Relaxed structures: ZrNi6Si4

In ZrNi6Si4, every Ni atom was replaced by Ru or Pt. Each began in the structure of ZrNi6Si4, and the atoms and the lattice relaxed within its symmetry.

ZrNi6Si4 (P-6m2), relaxed in AM05 (VASP):
{"group": "P-6m2", "cell": {"a": 6.502, "c": 3.577}, "sites": [["Ni", "3j", 0.5348, 0.0697, 0], ["Ni", "3k", 0.2025, 0.405, 0.5], ["Si", "1c", "1/3", "2/3", 0], ["Si", "3k", 0.3862, 0.1931, 0.5], ["Zr", "1a", 0, 0, 0]]}

ZrRu6Si4 (P-6m2), relaxed in PBEsol (our DFT code):
{"group": "P-6m2", "cell": {"a": 6.888, "c": 3.743}, "sites": [["Ru", "3j", 0.5366, 0.0731, 0], ["Ru", "3k", 0.1995, 0.3989, 0.5], ["Si", "1c", "1/3", "2/3", 0], ["Si", "3k", 0.3902, 0.1951, 0.5], ["Zr", "1a", 0, 0, 0]]}

ZrRu6Si4 (P-6m2), relaxed in BEEF-vdW (VASP):
{"group": "P-6m2", "cell": {"a": 6.969, "c": 3.774}, "sites": [["Ru", "3j", 0.5364, 0.0728, 0], ["Ru", "3k", 0.1988, 0.3975, 0.5], ["Si", "1c", "1/3", "2/3", 0], ["Si", "3k", 0.3907, 0.1954, 0.5], ["Zr", "1a", 0, 0, 0]]}

ZrRu6Si4 (P-6m2), relaxed in AM05 (VASP):
{"group": "P-6m2", "cell": {"a": 6.87, "c": 3.744}, "sites": [["Ru", "3j", 0.5366, 0.0733, 0], ["Ru", "3k", 0.1999, 0.3999, 0.5], ["Si", "1c", "1/3", "2/3", 0], ["Si", "3k", 0.3914, 0.1957, 0.5], ["Zr", "1a", 0, 0, 0]]}

ZrRu6Si4 (P-6m2), relaxed in r2SCAN+rVV10 (our DFT code):
{"group": "P-6m2", "cell": {"a": 6.897, "c": 3.75}, "sites": [["Ru", "3j", 0.5366, 0.0732, 0], ["Ru", "3k", 0.1994, 0.3989, 0.5], ["Si", "1c", "1/3", "2/3", 0], ["Si", "3k", 0.3905, 0.1952, 0.5], ["Zr", "1a", 0, 0, 0]]}

ZrRu6Si4 (P-6m2), relaxed in HSE06 (our DFT code):
{"group": "P-6m2", "cell": {"a": 6.877, "c": 3.745}, "sites": [["Ru", "3j", 0.5368, 0.0736, 0], ["Ru", "3k", 0.2004, 0.4009, 0.5], ["Si", "1c", "1/3", "2/3", 0], ["Si", "3k", 0.3906, 0.1953, 0.5], ["Zr", "1a", 0, 0, 0]]}

ZrPt6Si4 (P-6m2), relaxed in PBEsol (our DFT code):
{"group": "P-6m2", "cell": {"a": 7.122, "c": 3.772}, "sites": [["Pt", "3j", 0.5331, 0.0663, 0], ["Pt", "3k", 0.1885, 0.3771, 0.5], ["Si", "1c", "1/3", "2/3", 0], ["Si", "3k", 0.3817, 0.1908, 0.5], ["Zr", "1a", 0, 0, 0]]}

ZrPt6Si4 (P-6m2), relaxed in BEEF-vdW (VASP):
{"group": "P-6m2", "cell": {"a": 7.235, "c": 3.801}, "sites": [["Pt", "3j", 0.5332, 0.0664, 0], ["Pt", "3k", 0.1867, 0.3734, 0.5], ["Si", "1c", "1/3", "2/3", 0], ["Si", "3k", 0.3809, 0.1905, 0.5], ["Zr", "1a", 0, 0, 0]]}

ZrPt6Si4 (P-6m2), relaxed in AM05 (VASP):
{"group": "P-6m2", "cell": {"a": 7.102, "c": 3.768}, "sites": [["Pt", "3j", 0.5332, 0.0664, 0], ["Pt", "3k", 0.1895, 0.3791, 0.5], ["Si", "1c", "1/3", "2/3", 0], ["Si", "3k", 0.3821, 0.191, 0.5], ["Zr", "1a", 0, 0, 0]]}

ZrPt6Si4 (P-6m2), relaxed in r2SCAN+rVV10 (our DFT code):
{"group": "P-6m2", "cell": {"a": 7.15, "c": 3.763}, "sites": [["Pt", "3j", 0.5328, 0.0656, 0], ["Pt", "3k", 0.1863, 0.3725, 0.5], ["Si", "1c", "1/3", "2/3", 0], ["Si", "3k", 0.3819, 0.191, 0.5], ["Zr", "1a", 0, 0, 0]]}

ZrPt6Si4 (P-6m2), relaxed in HSE06 (our DFT code):
{"group": "P-6m2", "cell": {"a": 7.155, "c": 3.754}, "sites": [["Pt", "3j", 0.5326, 0.0652, 0], ["Pt", "3k", 0.1863, 0.3726, 0.5], ["Si", "1c", "1/3", "2/3", 0], ["Si", "3k", 0.3807, 0.1904, 0.5], ["Zr", "1a", 0, 0, 0]]}

ZrPt6Si4 (P-6m2), held on the lattice of ZrNi6Si4, relaxed in r2SCAN (our DFT code):
{"group": "P-6m2", "cell": {"a": 6.522, "c": 3.592}, "sites": [["Pt", "3j", 0.5325, 0.0649, 0], ["Pt", "3k", 0.1909, 0.3817, 0.5], ["Si", "1c", "1/3", "2/3", 0], ["Si", "3k", 0.3932, 0.1966, 0.5], ["Zr", "1a", 0, 0, 0]]}

ZrPt6Si4 (P-6m2), held on the lattice of ZrNi6Si4, relaxed in PBEsol (our DFT code):
{"group": "P-6m2", "cell": {"a": 6.514, "c": 3.577}, "sites": [["Pt", "3j", 0.5326, 0.0652, 0], ["Pt", "3k", 0.1915, 0.383, 0.5], ["Si", "1c", "1/3", "2/3", 0], ["Si", "3k", 0.3912, 0.1956, 0.5], ["Zr", "1a", 0, 0, 0]]}

ZrPt6Si4 (P-6m2), held on the lattice of ZrNi6Si4, relaxed in BEEF-vdW (VASP):
{"group": "P-6m2", "cell": {"a": 6.604, "c": 3.619}, "sites": [["Pt", "3j", 0.5327, 0.0654, 0], ["Pt", "3k", 0.191, 0.3821, 0.5], ["Si", "1c", "1/3", "2/3", 0], ["Si", "3k", 0.391, 0.1955, 0.5], ["Zr", "1a", 0, 0, 0]]}

ZrPt6Si4 (P-6m2), held on the lattice of ZrNi6Si4, relaxed in AM05 (VASP):
{"group": "P-6m2", "cell": {"a": 6.502, "c": 3.577}, "sites": [["Pt", "3j", 0.5326, 0.0652, 0], ["Pt", "3k", 0.1917, 0.3835, 0.5], ["Si", "1c", "1/3", "2/3", 0], ["Si", "3k", 0.3922, 0.1961, 0.5], ["Zr", "1a", 0, 0, 0]]}

ZrPt6Si4 (P-6m2), held on the lattice of ZrNi6Si4, relaxed in r2SCAN+rVV10 (our DFT code):
{"group": "P-6m2", "cell": {"a": 6.505, "c": 3.585}, "sites": [["Pt", "3j", 0.5324, 0.0649, 0], ["Pt", "3k", 0.1909, 0.3819, 0.5], ["Si", "1c", "1/3", "2/3", 0], ["Si", "3k", 0.3936, 0.1968, 0.5], ["Zr", "1a", 0, 0, 0]]}

ZrPt6Si4 (P-6m2), held on the lattice of ZrNi6Si4, relaxed in HSE06 (our DFT code):
{"group": "P-6m2", "cell": {"a": 6.536, "c": 3.557}, "sites": [["Pt", "3j", 0.5328, 0.0656, 0], ["Pt", "3k", 0.1915, 0.3829, 0.5], ["Si", "1c", "1/3", "2/3", 0], ["Si", "3k", 0.3882, 0.1941, 0.5], ["Zr", "1a", 0, 0, 0]]}
